Relaxed structures from a DFT study of the reaction H* + H* → H2(g) (recombinative desorption) at neighbouring atoms of two dimers in one row (Si-H and Si-H) on H-covered Si(001)-2×1, with one P atom in the nearest like top site that isn't bonded to the site

They can include metastable forms and reference structures, such as a clean host or a free molecule. Learned potentials proposed many of the starting structures, and made any amorphous part.

A slab (H47PSi111), relaxed in r2SCAN+rVV10 with the first 64 atoms held:
159
Lattice="15.3748 0 0 0 15.3748 0 0 0 25" pbc="T T F"
H 1.922 0.789 6
H 5.766 0.789 6
H 9.609 0.789 6
H 13.453 0.789 6
H 1.922 3.055 6
H 5.766 3.055 6
H 9.609 3.055 6
H 13.453 3.055 6
H 1.922 4.633 6
H 5.766 4.633 6
H 9.609 4.633 6
H 13.453 4.633 6
H 1.922 6.899 6
H 5.766 6.899 6
H 9.609 6.899 6
H 13.453 6.899 6
H 1.922 8.476 6
H 5.766 8.476 6
H 9.609 8.476 6
H 13.453 8.476 6
H 1.922 10.742 6
H 5.766 10.742 6
H 9.609 10.742 6
H 13.453 10.742 6
H 1.922 12.32 6
H 5.766 12.32 6
H 9.609 12.32 6
H 13.453 12.32 6
H 1.922 14.586 6
H 5.766 14.586 6
H 9.609 14.586 6
H 13.453 14.586 6
Si 1.922 1.922 6.968
Si 5.766 1.922 6.968
Si 9.609 1.922 6.968
Si 13.453 1.922 6.968
Si 1.922 5.766 6.968
Si 5.766 5.766 6.968
Si 9.609 5.766 6.968
Si 13.453 5.766 6.968
Si 1.922 9.609 6.968
Si 5.766 9.609 6.968
Si 9.609 9.609 6.968
Si 13.453 9.609 6.968
Si 1.922 13.453 6.968
Si 5.766 13.453 6.968
Si 9.609 13.453 6.968
Si 13.453 13.453 6.968
Si 0 1.922 8.327
Si 3.844 1.922 8.327
Si 7.687 1.922 8.327
Si 11.531 1.922 8.327
Si 0 5.766 8.327
Si 3.844 5.766 8.327
Si 7.687 5.766 8.327
Si 11.531 5.766 8.327
Si 0 9.609 8.327
Si 3.844 9.609 8.327
Si 7.687 9.609 8.327
Si 11.531 9.609 8.327
Si 0 13.453 8.327
Si 3.844 13.453 8.327
Si 7.687 13.453 8.327
Si 11.531 13.453 8.327
Si 3.881 0.003 9.69
Si 7.651 -0.001 9.682
Si 15.34 0.001 9.687
Si 3.872 3.844 9.68
Si 7.652 3.844 9.679
Si 11.571 3.844 9.675
Si 15.343 3.844 9.685
Si 3.881 7.684 9.69
Si 7.651 7.688 9.682
Si 11.568 7.689 9.682
Si 15.341 7.686 9.687
Si 3.876 11.531 9.685
Si 7.654 11.531 9.685
Si 11.56 11.531 9.687
Si 15.339 11.531 9.685
Si 11.568 15.373 9.682
Si 9.616 3.843 10.935
Si 9.609 7.701 10.945
Si 9.609 15.361 10.945
Si 1.923 0.002 10.96
Si 1.922 3.844 10.96
Si 1.923 7.686 10.96
Si 1.92 11.531 10.958
Si 9.605 11.531 10.965
Si 5.774 0.009 11.139
Si 13.449 0.004 11.133
Si 5.76 3.844 11.117
Si 13.452 3.844 11.125
Si 5.773 7.678 11.139
Si 13.449 7.684 11.133
Si 5.766 11.531 11.128
Si 13.449 11.531 11.129
Si 9.614 1.917 12.236
Si 9.614 5.77 12.235
Si 1.923 1.923 12.277
Si 1.922 5.764 12.277
Si 1.92 9.609 12.274
Si 9.604 9.607 12.279
Si 1.92 13.453 12.274
Si 9.604 13.455 12.279
Si 5.776 1.944 12.54
Si 13.443 1.931 12.535
Si 5.776 5.743 12.54
Si 13.443 5.756 12.535
Si 5.765 9.607 12.53
Si 13.448 9.608 12.532
Si 5.765 13.455 12.53
Si 13.448 13.454 12.532
Si 7.839 2.004 13.746
Si 7.839 5.683 13.745
Si 0.106 1.924 13.77
Si 3.736 1.927 13.773
Si 11.392 1.924 13.758
Si 0.106 5.763 13.77
Si 3.736 5.76 13.773
Si 11.392 5.763 13.758
Si 0.107 9.609 13.768
Si 3.732 9.609 13.767
Si 7.792 9.588 13.774
Si 11.415 9.606 13.774
Si 0.107 13.453 13.769
Si 3.733 13.454 13.768
Si 7.792 13.474 13.774
Si 11.415 13.456 13.774
Si 10.654 3.844 14.925
Si 0.717 0.001 14.987
Si 3.127 0.001 14.988
Si 10.799 0.007 14.987
Si 8.392 0.052 14.981
Si 0.714 3.844 14.992
Si 3.121 3.844 14.997
Si 8.392 7.635 14.981
Si 0.717 7.686 14.987
Si 3.126 7.686 14.987
Si 10.799 7.68 14.987
Si 0.717 11.531 14.987
Si 3.125 11.531 14.987
Si 8.397 11.531 14.988
Si 10.806 11.531 14.988
P 8.315 3.844 15.052
H 11.11 3.844 16.345
H 0.183 0 16.381
H 3.659 -0.001 16.382
H 11.339 0.023 16.378
H 7.854 0.052 16.374
H 0.173 3.844 16.384
H 3.656 3.844 16.39
H 7.854 7.633 16.374
H 0.183 7.686 16.381
H 3.659 7.69 16.382
H 11.34 7.665 16.378
H 0.181 11.53 16.381
H 3.661 11.531 16.38
H 7.867 11.531 16.383
H 11.339 11.531 16.383
